Relaxed structures from a DFT study of EtSH adsorbed on W(110), with half a layer of O in threefold hollows (2×1)

They can include metastable forms and reference structures, such as a clean host or a free molecule. Learned potentials proposed many of the starting structures, and made any amorphous part.

A slab (C2H6O8SW64), relaxed in r2SCAN+rVV10 with the first 32 atoms held:
81
Lattice="10.9511 0 0 -3.6504 10.3248 0 0 0 29" pbc="T T F"
W 0.913 1.291 5
W 3.65 1.291 5
W 6.388 1.291 5
W 9.126 1.291 5
W 0 3.872 5
W 2.738 3.872 5
W 5.476 3.872 5
W 8.213 3.872 5
W -0.913 6.453 5
W 1.825 6.453 5
W 4.563 6.453 5
W 7.301 6.453 5
W -1.825 9.034 5
W 0.913 9.034 5
W 3.65 9.034 5
W 6.388 9.034 5
W 0 0 7.235
W 2.738 0 7.235
W 5.476 0 7.235
W 8.213 0 7.235
W -0.913 2.581 7.235
W 1.825 2.581 7.235
W 4.563 2.581 7.235
W 7.301 2.581 7.235
W -1.825 5.162 7.235
W 0.913 5.162 7.235
W 3.65 5.162 7.235
W 6.388 5.162 7.235
W -2.738 7.744 7.235
W 0 7.744 7.235
W 2.738 7.744 7.235
W 5.476 7.744 7.235
W 2.719 3.877 9.449
W 0.899 1.3 9.5
W 3.627 1.295 9.453
W 6.38 1.3 9.495
W 9.108 1.305 9.462
W -0.02 3.89 9.51
W 5.461 3.876 9.49
W 8.19 3.891 9.481
W -0.911 6.47 9.495
W 1.811 6.464 9.455
W 4.562 6.455 9.498
W 7.289 6.455 9.484
W -1.834 9.046 9.494
W 3.641 9.043 9.496
W 6.369 9.045 9.455
W 0.898 9.055 9.454
W 4.456 2.661 11.64
W 8.121 7.859 11.639
W 5.376 0.081 11.662
W 10.853 0.083 11.67
W 1.837 2.55 11.711
W 7.297 2.546 11.71
W 9.944 2.667 11.676
W 0.944 5.136 11.706
W 3.556 5.248 11.654
W 9.055 5.23 11.746
W 0.018 7.713 11.701
W 5.487 7.729 11.717
W 2.648 7.83 11.652
W -0.901 10.296 11.714
W 4.579 10.302 11.712
W 6.396 5.16 11.79
O 1.332 0.9 12.866
O 6.813 0.898 12.86
O 5.852 3.406 12.878
O 0.443 3.476 12.873
O -0.356 6.098 12.896
O 4.923 6.093 12.877
O -1.38 8.64 12.865
O 4.074 8.66 12.859
S 7.822 5.354 13.832
H 7.838 6.5 14.556
H 7.568 3.199 14.732
H -0.942 3.752 15.04
C 7.889 4.131 15.201
C 9.278 4.046 15.794
H 7.122 4.441 15.913
H -1.359 5.001 16.219
H 9.284 3.301 16.593

A slab (C2H6O8SW64), relaxed in r2SCAN+rVV10 with the first 32 atoms held:
81
Lattice="10.9511 0 0 -3.6504 10.3248 0 0 0 29" pbc="T T F"
W 0.913 1.291 5
W 3.65 1.291 5
W 6.388 1.291 5
W 9.126 1.291 5
W 0 3.872 5
W 2.738 3.872 5
W 5.476 3.872 5
W 8.213 3.872 5
W -0.913 6.453 5
W 1.825 6.453 5
W 4.563 6.453 5
W 7.301 6.453 5
W -1.825 9.034 5
W 0.913 9.034 5
W 3.65 9.034 5
W 6.388 9.034 5
W 0 0 7.235
W 2.738 0 7.235
W 5.476 0 7.235
W 8.213 0 7.235
W -0.913 2.581 7.235
W 1.825 2.581 7.235
W 4.563 2.581 7.235
W 7.301 2.581 7.235
W -1.825 5.162 7.235
W 0.913 5.162 7.235
W 3.65 5.162 7.235
W 6.388 5.162 7.235
W -2.738 7.744 7.235
W 0 7.744 7.235
W 2.738 7.744 7.235
W 5.476 7.744 7.235
W 2.72 3.877 9.45
W 0.899 1.3 9.5
W 3.627 1.296 9.453
W 6.381 1.3 9.496
W 9.109 1.304 9.463
W -0.021 3.891 9.511
W 5.461 3.875 9.488
W 8.191 3.892 9.484
W -0.911 6.47 9.496
W 1.812 6.464 9.455
W 4.563 6.454 9.498
W 7.289 6.455 9.483
W -1.834 9.047 9.492
W 3.641 9.043 9.496
W 6.37 9.045 9.454
W 0.899 9.055 9.454
W 4.459 2.663 11.639
W 8.122 7.858 11.637
W 5.377 0.079 11.661
W 10.856 0.083 11.669
W 1.839 2.55 11.712
W 7.3 2.542 11.715
W 9.947 2.664 11.678
W 0.946 5.136 11.707
W 3.559 5.247 11.656
W 9.055 5.234 11.747
W 0.02 7.714 11.699
W 5.486 7.726 11.713
W 2.648 7.83 11.652
W -0.901 10.296 11.713
W 4.581 10.3 11.711
W 6.399 5.157 11.793
O 1.333 0.899 12.866
O 6.812 0.892 12.857
O 5.856 3.396 12.883
O 0.439 3.477 12.87
O -0.354 6.097 12.897
O 4.926 6.095 12.882
O -1.371 8.642 12.867
O 4.076 8.657 12.859
S 7.792 5.344 13.823
H 7.491 7.591 14.448
H 7.668 4.284 14.671
C 7.694 6.698 15.048
H -1.135 7.04 15.187
H 6.812 6.483 15.654
C -1.975 6.823 15.845
H -1.76 5.909 16.401
H -2.081 7.64 16.561

A slab (C2H6O8SW64), relaxed in r2SCAN+rVV10 with the first 32 atoms held:
81
Lattice="10.9511 0 0 -3.6504 10.3248 0 0 0 29" pbc="T T F"
W 0.913 1.291 5
W 3.65 1.291 5
W 6.388 1.291 5
W 9.126 1.291 5
W 0 3.872 5
W 2.738 3.872 5
W 5.476 3.872 5
W 8.213 3.872 5
W -0.913 6.453 5
W 1.825 6.453 5
W 4.563 6.453 5
W 7.301 6.453 5
W -1.825 9.034 5
W 0.913 9.034 5
W 3.65 9.034 5
W 6.388 9.034 5
W 0 0 7.235
W 2.738 0 7.235
W 5.476 0 7.235
W 8.213 0 7.235
W -0.913 2.581 7.235
W 1.825 2.581 7.235
W 4.563 2.581 7.235
W 7.301 2.581 7.235
W -1.825 5.162 7.235
W 0.913 5.162 7.235
W 3.65 5.162 7.235
W 6.388 5.162 7.235
W -2.738 7.744 7.235
W 0 7.744 7.235
W 2.738 7.744 7.235
W 5.476 7.744 7.235
W 9.108 1.295 9.449
W 0.898 1.294 9.489
W 3.627 1.31 9.483
W 6.368 1.309 9.511
W -0.001 3.873 9.497
W 2.727 3.873 9.484
W 5.478 3.888 9.497
W 8.2 3.883 9.456
W -0.922 6.462 9.496
W 1.807 6.464 9.454
W 4.555 6.465 9.491
W 7.287 6.474 9.454
W -1.832 9.044 9.496
W 0.896 9.048 9.462
W 3.638 9.043 9.5
W 6.366 9.04 9.453
W 10.848 0.084 11.64
W 3.558 5.277 11.635
W 5.384 0.081 11.677
W 4.494 2.646 11.746
W 7.334 2.555 11.708
W 9.947 2.665 11.654
W 0.924 5.146 11.714
W 6.408 5.132 11.701
W 9.037 5.25 11.652
W 0.018 7.719 11.711
W 5.488 7.716 11.711
W 2.643 7.824 11.669
W 8.115 7.823 11.661
W -0.914 10.287 11.714
W 4.577 10.293 11.712
W 1.839 2.579 11.798
O 1.295 0.817 12.885
O 6.827 0.895 12.869
O 0.358 3.512 12.88
O 6.03 3.516 12.896
O -0.485 6.076 12.861
O 5.018 6.064 12.864
O -1.401 8.636 12.857
O 4.071 8.643 12.865
S 3.243 2.75 13.828
H 3.435 4.991 14.521
H 3.087 1.681 14.659
C 3.228 4.078 15.083
H 1.086 4.351 15.152
H 4.088 3.877 15.724
C 1.911 4.132 15.829
H 1.699 3.188 16.334
H 1.963 4.916 16.586

A slab (C2H6O8SW64), relaxed in r2SCAN+rVV10 with the first 32 atoms held:
81
Lattice="10.9511 0 0 -3.6504 10.3248 0 0 0 29" pbc="T T F"
W 0.913 1.291 5
W 3.65 1.291 5
W 6.388 1.291 5
W 9.126 1.291 5
W 0 3.872 5
W 2.738 3.872 5
W 5.476 3.872 5
W 8.213 3.872 5
W -0.913 6.453 5
W 1.825 6.453 5
W 4.563 6.453 5
W 7.301 6.453 5
W -1.825 9.034 5
W 0.913 9.034 5
W 3.65 9.034 5
W 6.388 9.034 5
W 0 0 7.235
W 2.738 0 7.235
W 5.476 0 7.235
W 8.213 0 7.235
W -0.913 2.581 7.235
W 1.825 2.581 7.235
W 4.563 2.581 7.235
W 7.301 2.581 7.235
W -1.825 5.162 7.235
W 0.913 5.162 7.235
W 3.65 5.162 7.235
W 6.388 5.162 7.235
W -2.738 7.744 7.235
W 0 7.744 7.235
W 2.738 7.744 7.235
W 5.476 7.744 7.235
W 9.108 1.295 9.449
W 0.898 1.294 9.489
W 3.627 1.31 9.483
W 6.368 1.309 9.511
W -0.001 3.873 9.497
W 2.727 3.873 9.484
W 5.477 3.888 9.497
W 8.2 3.883 9.456
W -0.922 6.462 9.496
W 1.807 6.464 9.453
W 4.555 6.465 9.491
W 7.287 6.474 9.454
W -1.832 9.044 9.496
W 0.896 9.048 9.463
W 3.637 9.043 9.5
W 6.365 9.04 9.453
W 10.848 0.084 11.64
W 3.557 5.277 11.635
W 5.384 0.081 11.677
W 4.493 2.646 11.747
W 7.333 2.555 11.708
W 9.946 2.665 11.653
W 0.924 5.146 11.713
W 6.407 5.132 11.701
W 9.037 5.25 11.652
W 0.018 7.719 11.711
W 5.488 7.716 11.712
W 2.643 7.824 11.669
W 8.115 7.823 11.661
W -0.914 10.287 11.715
W 4.577 10.293 11.712
W 1.839 2.58 11.798
O 1.295 0.818 12.885
O 6.827 0.895 12.87
O 0.357 3.511 12.879
O 6.03 3.516 12.897
O -0.485 6.075 12.861
O 5.017 6.063 12.865
O -1.401 8.636 12.857
O 4.071 8.643 12.866
S 3.243 2.751 13.83
H 3.502 4.98 14.543
H 3.084 1.678 14.656
C 3.24 4.073 15.092
H 1.11 4.443 15.108
H 4.072 3.833 15.757
C 1.907 4.176 15.802
H 1.638 3.236 16.287
H 1.973 4.947 16.573

A slab (C2H6O8SW64), relaxed in r2SCAN+rVV10 with the first 32 atoms held:
81
Lattice="10.9511 0 0 -3.6504 10.3248 0 0 0 29" pbc="T T F"
W 0.913 1.291 5
W 3.65 1.291 5
W 6.388 1.291 5
W 9.126 1.291 5
W 0 3.872 5
W 2.738 3.872 5
W 5.476 3.872 5
W 8.213 3.872 5
W -0.913 6.453 5
W 1.825 6.453 5
W 4.563 6.453 5
W 7.301 6.453 5
W -1.825 9.034 5
W 0.913 9.034 5
W 3.65 9.034 5
W 6.388 9.034 5
W 0 0 7.235
W 2.738 0 7.235
W 5.476 0 7.235
W 8.213 0 7.235
W -0.913 2.581 7.235
W 1.825 2.581 7.235
W 4.563 2.581 7.235
W 7.301 2.581 7.235
W -1.825 5.162 7.235
W 0.913 5.162 7.235
W 3.65 5.162 7.235
W 6.388 5.162 7.235
W -2.738 7.744 7.235
W 0 7.744 7.235
W 2.738 7.744 7.235
W 5.476 7.744 7.235
W 9.11 1.301 9.448
W 8.196 3.876 9.441
W 0.905 1.297 9.495
W 3.638 1.302 9.463
W 6.377 1.3 9.501
W -0.019 3.87 9.472
W 2.712 3.885 9.48
W 5.458 3.882 9.505
W -0.914 6.457 9.492
W 1.815 6.461 9.488
W 4.553 6.47 9.514
W 7.283 6.466 9.45
W -1.834 9.045 9.496
W 0.902 9.042 9.464
W 3.645 9.047 9.501
W 6.371 9.054 9.453
W 9.949 2.692 11.635
W 9.024 5.241 11.642
W 5.382 0.073 11.673
W 10.861 0.096 11.655
W 1.806 2.562 11.712
W 7.321 2.553 11.702
W 4.476 2.66 11.694
W 6.417 5.136 11.694
W 3.579 5.22 11.743
W -0.022 7.749 11.706
W 5.486 7.711 11.7
W 2.62 7.834 11.718
W 8.103 7.839 11.651
W -0.892 10.313 11.718
W 4.582 10.297 11.706
W 0.883 5.161 11.758
O -0.595 6.112 12.85
O 1.334 0.889 12.865
O 6.812 0.901 12.855
O 0.419 3.444 12.898
H 3.341 3.525 12.875
O 5.966 3.474 12.873
O 5.129 6.084 12.896
O -1.425 8.669 12.854
O 4.137 8.691 12.872
S 2.262 6.06 13.576
H 4.574 4.554 14.949
H 2.082 4.248 15.09
C 2.537 5.232 15.223
C 3.989 5.169 15.633
H 4.439 6.16 15.666
H 1.925 5.816 15.912
H 4.049 4.727 16.631

A slab (C2H6O8SW64), relaxed in r2SCAN+rVV10 with the first 32 atoms held:
81
Lattice="10.9511 0 0 -3.6504 10.3248 0 0 0 29" pbc="T T F"
W 0.913 1.291 5
W 3.65 1.291 5
W 6.388 1.291 5
W 9.126 1.291 5
W 0 3.872 5
W 2.738 3.872 5
W 5.476 3.872 5
W 8.213 3.872 5
W -0.913 6.453 5
W 1.825 6.453 5
W 4.563 6.453 5
W 7.301 6.453 5
W -1.825 9.034 5
W 0.913 9.034 5
W 3.65 9.034 5
W 6.388 9.034 5
W 0 0 7.235
W 2.738 0 7.235
W 5.476 0 7.235
W 8.213 0 7.235
W -0.913 2.581 7.235
W 1.825 2.581 7.235
W 4.563 2.581 7.235
W 7.301 2.581 7.235
W -1.825 5.162 7.235
W 0.913 5.162 7.235
W 3.65 5.162 7.235
W 6.388 5.162 7.235
W -2.738 7.744 7.235
W 0 7.744 7.235
W 2.738 7.744 7.235
W 5.476 7.744 7.235
W 9.11 1.3 9.441
W 8.198 3.882 9.447
W 6.37 9.05 9.449
W 0.898 1.29 9.485
W 3.628 1.301 9.476
W 6.37 1.305 9.503
W 0.002 3.875 9.49
W 2.733 3.879 9.492
W 5.456 3.893 9.519
W -0.924 6.466 9.487
W 1.818 6.463 9.47
W 4.56 6.47 9.502
W 7.284 6.469 9.452
W -1.836 9.043 9.496
W 0.897 9.048 9.461
W 3.644 9.048 9.497
W 10.851 0.095 11.646
W 9.939 2.661 11.64
W 9.007 5.255 11.642
W 5.381 0.084 11.675
W 4.503 2.633 11.734
W 7.332 2.551 11.695
W 0.85 5.139 11.68
W 6.401 5.137 11.702
W 0.001 7.731 11.708
W 5.488 7.714 11.701
W 2.628 7.828 11.679
W 8.114 7.828 11.66
W -0.903 10.305 11.721
W 4.575 10.29 11.705
W 1.818 2.561 11.764
W 3.522 5.258 11.773
O 1.317 0.854 12.882
O 6.817 0.896 12.863
O 0.344 3.498 12.856
O 6.032 3.487 12.891
O -0.503 6.082 12.852
O 5.117 6.112 12.904
H 2.543 6.319 12.913
O -1.419 8.648 12.855
O 4.098 8.667 12.862
S 3.252 3.546 13.567
H 5.107 1.454 14.781
C 4.053 3.285 15.221
H 4.949 3.905 15.178
H 3.454 1.21 15.378
C 4.351 1.825 15.474
H 3.341 3.706 15.931
H 4.737 1.711 16.49

A slab (C2H6O8SW64), relaxed in r2SCAN+rVV10 with the first 32 atoms held:
81
Lattice="10.9511 0 0 -3.6504 10.3248 0 0 0 29" pbc="T T F"
W 0.913 1.291 5
W 3.65 1.291 5
W 6.388 1.291 5
W 9.126 1.291 5
W 0 3.872 5
W 2.738 3.872 5
W 5.476 3.872 5
W 8.213 3.872 5
W -0.913 6.453 5
W 1.825 6.453 5
W 4.563 6.453 5
W 7.301 6.453 5
W -1.825 9.034 5
W 0.913 9.034 5
W 3.65 9.034 5
W 6.388 9.034 5
W 0 0 7.235
W 2.738 0 7.235
W 5.476 0 7.235
W 8.213 0 7.235
W -0.913 2.581 7.235
W 1.825 2.581 7.235
W 4.563 2.581 7.235
W 7.301 2.581 7.235
W -1.825 5.162 7.235
W 0.913 5.162 7.235
W 3.65 5.162 7.235
W 6.388 5.162 7.235
W -2.738 7.744 7.235
W 0 7.744 7.235
W 2.738 7.744 7.235
W 5.476 7.744 7.235
W 9.109 1.3 9.441
W 8.197 3.882 9.447
W 6.37 9.05 9.449
W 0.899 1.29 9.485
W 3.629 1.3 9.476
W 6.37 1.304 9.504
W 0.002 3.875 9.49
W 2.733 3.879 9.491
W 5.456 3.894 9.519
W -0.924 6.466 9.487
W 1.819 6.463 9.47
W 4.56 6.47 9.502
W 7.283 6.47 9.452
W -1.836 9.043 9.497
W 0.897 9.048 9.462
W 3.644 9.048 9.497
W 10.851 0.096 11.645
W 9.938 2.662 11.64
W 9.007 5.255 11.641
W 5.381 0.085 11.68
W 4.502 2.63 11.733
W 7.332 2.551 11.695
W 0.85 5.14 11.68
W 6.401 5.138 11.701
W 0.001 7.731 11.708
W 5.488 7.716 11.699
W 2.628 7.827 11.68
W 8.114 7.83 11.659
W -0.904 10.305 11.722
W 4.574 10.291 11.705
W 1.816 2.562 11.76
W 3.521 5.257 11.775
O 1.317 0.857 12.88
O 6.816 0.899 12.863
O 0.344 3.498 12.855
O 6.03 3.487 12.889
O -0.504 6.082 12.852
O 5.121 6.116 12.903
H 2.548 6.318 12.921
O -1.42 8.648 12.855
O 4.098 8.668 12.863
S 3.255 3.541 13.565
H 5.052 2.968 15.033
C 4.05 3.343 15.232
H 4.619 5.417 15.388
H 3.451 2.581 15.733
C 4.049 4.676 15.948
H 3.035 5.053 16.089
H 4.508 4.554 16.932

A slab (C2H6O8SW64), relaxed in rev-vdW-DF2 with the first 32 atoms held:
81
Lattice="10.9873 0 0 -3.6624 10.3589 0 0 0 29.0957" pbc="T T F"
W 0.916 1.295 5.017
W 3.662 1.295 5.017
W 6.409 1.295 5.017
W 9.156 1.295 5.017
W 0 3.885 5.017
W 2.747 3.885 5.017
W 5.494 3.885 5.017
W 8.24 3.885 5.017
W -0.916 6.474 5.017
W 1.831 6.474 5.017
W 4.578 6.474 5.017
W 7.325 6.474 5.017
W -1.831 9.064 5.017
W 0.916 9.064 5.017
W 3.662 9.064 5.017
W 6.409 9.064 5.017
W 0 0 7.259
W 2.747 0 7.259
W 5.494 0 7.259
W 8.24 0 7.259
W -0.916 2.59 7.259
W 1.831 2.59 7.259
W 4.578 2.59 7.259
W 7.325 2.59 7.259
W -1.831 5.179 7.259
W 0.916 5.179 7.259
W 3.662 5.179 7.259
W 6.409 5.179 7.259
W -2.747 7.77 7.259
W 0 7.77 7.259
W 2.747 7.77 7.259
W 5.494 7.77 7.259
W 0.9 1.304 9.529
W 3.639 1.302 9.482
W 6.401 1.304 9.524
W 9.138 1.31 9.491
W -0.022 3.904 9.539
W 2.728 3.891 9.478
W 5.479 3.889 9.521
W 8.216 3.905 9.508
W -0.914 6.491 9.523
W 1.816 6.487 9.484
W 4.578 6.476 9.528
W 7.313 6.477 9.513
W -1.841 9.077 9.522
W 0.901 9.087 9.482
W 3.652 9.073 9.526
W 6.39 9.076 9.484
W 5.389 0.088 11.699
W 10.884 0.09 11.709
W 1.838 2.562 11.743
W 7.316 2.559 11.742
W 4.465 2.674 11.678
W 9.972 2.68 11.712
W 0.942 5.157 11.739
W 3.562 5.271 11.691
W 0.012 7.743 11.732
W 2.652 7.863 11.688
W 8.145 7.891 11.676
W -0.91 10.334 11.745
W 4.589 10.34 11.744
W 6.41 5.179 11.823
W 9.083 5.253 11.776
W 5.501 7.757 11.75
O 1.339 0.906 12.91
O 6.838 0.905 12.905
O 5.869 3.423 12.922
O 0.446 3.491 12.917
O -0.356 6.122 12.939
O 4.94 6.114 12.923
O -1.383 8.672 12.909
O 4.091 8.691 12.903
S 7.854 5.372 13.876
H 7.899 6.531 14.601
H 7.645 3.204 14.803
H -0.891 3.798 15.078
C 7.961 4.151 15.263
C 9.363 4.093 15.842
H 7.193 4.46 15.986
H -1.316 5.064 16.256
H 9.389 3.351 16.654

A slab (C2H6O8SW64), relaxed in vdW-DF2 with the first 32 atoms held:
81
Lattice="11.2424 0 0 -3.7475 10.5994 0 0 0 29.7714" pbc="T T F"
W 0.937 1.325 5.133
W 3.747 1.325 5.133
W 6.558 1.325 5.133
W 9.369 1.325 5.133
W 0 3.975 5.133
W 2.811 3.975 5.133
W 5.622 3.975 5.133
W 8.431 3.975 5.133
W -0.937 6.625 5.133
W 1.873 6.625 5.133
W 4.684 6.625 5.133
W 7.495 6.625 5.133
W -1.874 9.274 5.133
W 0.937 9.274 5.133
W 3.747 9.274 5.133
W 6.558 9.274 5.133
W 0 0 7.428
W 2.811 0 7.428
W 5.622 0 7.428
W 8.431 0 7.428
W -0.937 2.65 7.428
W 1.873 2.65 7.428
W 4.684 2.65 7.428
W 7.495 2.65 7.428
W -1.874 5.299 7.428
W 0.937 5.299 7.428
W 3.747 5.299 7.428
W 6.558 5.299 7.428
W -2.811 7.95 7.428
W 0 7.95 7.428
W 2.811 7.95 7.428
W 5.622 7.95 7.428
W 3.726 1.341 9.71
W 6.549 1.335 9.748
W 9.349 1.336 9.71
W 2.789 3.985 9.706
W 5.614 3.983 9.749
W 8.419 3.993 9.725
W 1.856 6.64 9.705
W 4.679 6.634 9.747
W 7.492 6.631 9.723
W 0.92 9.299 9.701
W 6.539 9.287 9.707
W 0.924 1.335 9.755
W -0.02 3.996 9.761
W -0.941 6.637 9.758
W -1.88 9.289 9.75
W 3.739 9.284 9.751
W 5.502 0.092 11.97
W 11.126 0.088 11.98
W 1.891 2.616 12.025
W 7.508 2.609 12.017
W 4.555 2.732 11.972
W 10.181 2.736 11.973
W 0.963 5.269 12.009
W 6.547 5.261 12.005
W 3.614 5.391 11.967
W 0.031 7.923 12.005
W 5.652 7.919 12.023
W 2.704 8.045 11.962
W 8.322 8.049 11.957
W -0.915 10.57 12.027
W 4.713 10.565 12.025
W 9.219 5.348 12.109
O 1.365 0.917 13.191
O 6.994 0.912 13.181
O 0.444 3.566 13.193
O 6.053 3.556 13.18
O 5.115 6.216 13.175
O -0.367 6.287 13.207
O -1.427 8.865 13.184
O 4.187 8.868 13.181
S 8.464 5.287 14.757
H -2.172 6.434 15.138
H 9.635 3.227 15.206
H 0.233 4.955 15.405
C 9.51 4.118 15.82
C -0.391 4.705 16.26
H 8.871 3.873 16.669
H 0.137 3.963 16.866
H -0.533 5.6 16.87

A slab (C2H6O8SW64), relaxed in rev-vdW-DF2 with the first 32 atoms held:
81
Lattice="10.9873 0 0 -3.6624 10.3589 0 0 0 29.0957" pbc="T T F"
W 0.916 1.295 5.017
W 3.662 1.295 5.017
W 6.409 1.295 5.017
W 9.156 1.295 5.017
W 0 3.885 5.017
W 2.747 3.885 5.017
W 5.494 3.885 5.017
W 8.24 3.885 5.017
W -0.916 6.474 5.017
W 1.831 6.474 5.017
W 4.578 6.474 5.017
W 7.325 6.474 5.017
W -1.831 9.064 5.017
W 0.916 9.064 5.017
W 3.662 9.064 5.017
W 6.409 9.064 5.017
W 0 0 7.259
W 2.747 0 7.259
W 5.494 0 7.259
W 8.24 0 7.259
W -0.916 2.59 7.259
W 1.831 2.59 7.259
W 4.578 2.59 7.259
W 7.325 2.59 7.259
W -1.831 5.179 7.259
W 0.916 5.179 7.259
W 3.662 5.179 7.259
W 6.409 5.179 7.259
W -2.747 7.77 7.259
W 0 7.77 7.259
W 2.747 7.77 7.259
W 5.494 7.77 7.259
W 0.9 1.295 9.514
W 3.638 1.305 9.504
W 6.389 1.309 9.532
W 9.139 1.306 9.47
W 0.002 3.886 9.519
W 2.742 3.893 9.52
W 5.472 3.907 9.546
W 8.223 3.896 9.476
W -0.928 6.487 9.517
W 1.825 6.486 9.499
W 4.573 6.491 9.53
W 7.306 6.492 9.481
W -1.843 9.072 9.527
W 0.899 9.08 9.49
W 3.655 9.078 9.526
W 6.39 9.082 9.477
W 5.394 0.092 11.715
W 10.882 0.102 11.683
W 7.351 2.564 11.728
W 9.967 2.678 11.678
W 0.846 5.16 11.712
W 6.413 5.157 11.734
W 9.03 5.279 11.681
W 5.498 7.744 11.732
W -0.005 7.761 11.741
W 2.63 7.86 11.716
W 8.134 7.863 11.696
W 4.584 10.328 11.736
W 1.817 2.576 11.798
W 4.518 2.642 11.763
W 3.53 5.282 11.814
W -0.913 10.344 11.754
O 1.32 0.864 12.927
O 6.844 0.902 12.909
O 0.345 3.514 12.903
O 6.05 3.501 12.933
O -0.507 6.106 12.897
O 5.133 6.138 12.948
O -1.422 8.681 12.9
O 4.114 8.701 12.906
H 2.558 6.349 12.965
S 3.26 3.555 13.604
H 4.903 1.31 14.87
H 5.006 3.79 15.211
C 4.046 3.261 15.274
H 3.233 1.255 15.503
C 4.196 1.782 15.567
H 3.378 3.775 15.978
H 4.59 1.656 16.587

A slab (C2H6O8SW64), relaxed in vdW-DF2 with the first 32 atoms held:
81
Lattice="11.2424 0 0 -3.7475 10.5994 0 0 0 29.7714" pbc="T T F"
W 0.937 1.325 5.133
W 3.747 1.325 5.133
W 6.558 1.325 5.133
W 9.369 1.325 5.133
W 0 3.975 5.133
W 2.811 3.975 5.133
W 5.622 3.975 5.133
W 8.431 3.975 5.133
W -0.937 6.625 5.133
W 1.873 6.625 5.133
W 4.684 6.625 5.133
W 7.495 6.625 5.133
W -1.874 9.274 5.133
W 0.937 9.274 5.133
W 3.747 9.274 5.133
W 6.558 9.274 5.133
W 0 0 7.428
W 2.811 0 7.428
W 5.622 0 7.428
W 8.431 0 7.428
W -0.937 2.65 7.428
W 1.873 2.65 7.428
W 4.684 2.65 7.428
W 7.495 2.65 7.428
W -1.874 5.299 7.428
W 0.937 5.299 7.428
W 3.747 5.299 7.428
W 6.558 5.299 7.428
W -2.811 7.95 7.428
W 0 7.95 7.428
W 2.811 7.95 7.428
W 5.622 7.95 7.428
W 0.93 1.329 9.745
W 3.73 1.333 9.726
W 9.352 1.339 9.689
W 0.004 3.979 9.739
W 2.812 3.983 9.742
W 8.413 3.986 9.694
W -0.946 6.638 9.739
W 1.87 6.637 9.722
W 7.476 6.644 9.699
W -1.882 9.283 9.75
W 0.922 9.289 9.713
W 6.54 9.296 9.697
W 6.536 1.342 9.76
W 5.594 3.999 9.78
W 4.682 6.646 9.762
W 3.743 9.293 9.752
W 10.177 2.729 11.947
W 9.229 5.394 11.948
W 5.508 0.091 11.99
W 11.12 0.091 11.957
W 1.867 2.611 12.041
W 7.536 2.612 11.998
W 0.881 5.253 11.975
W 6.587 5.272 12.006
W 0.018 7.922 12.019
W 5.647 7.919 12.009
W 2.68 8.02 12.003
W 8.316 8.044 11.963
W -0.91 10.568 12.031
W 4.704 10.559 12.012
W 4.593 2.707 12.067
W 3.593 5.401 12.109
O 1.351 0.882 13.186
O 6.995 0.913 13.187
O 0.367 3.564 13.164
O 6.208 3.579 13.204
O -0.513 6.222 13.168
O 5.289 6.278 13.232
O -1.451 8.864 13.176
O 4.222 8.906 13.186
H 2.787 6.591 13.304
S 3.4 3.703 14.033
H 5.576 1.924 15.372
H 5.295 4.425 15.377
C 4.459 3.775 15.623
C 4.892 2.386 16.085
H 4.034 1.727 16.231
H 3.797 4.268 16.333
H 5.413 2.478 17.042
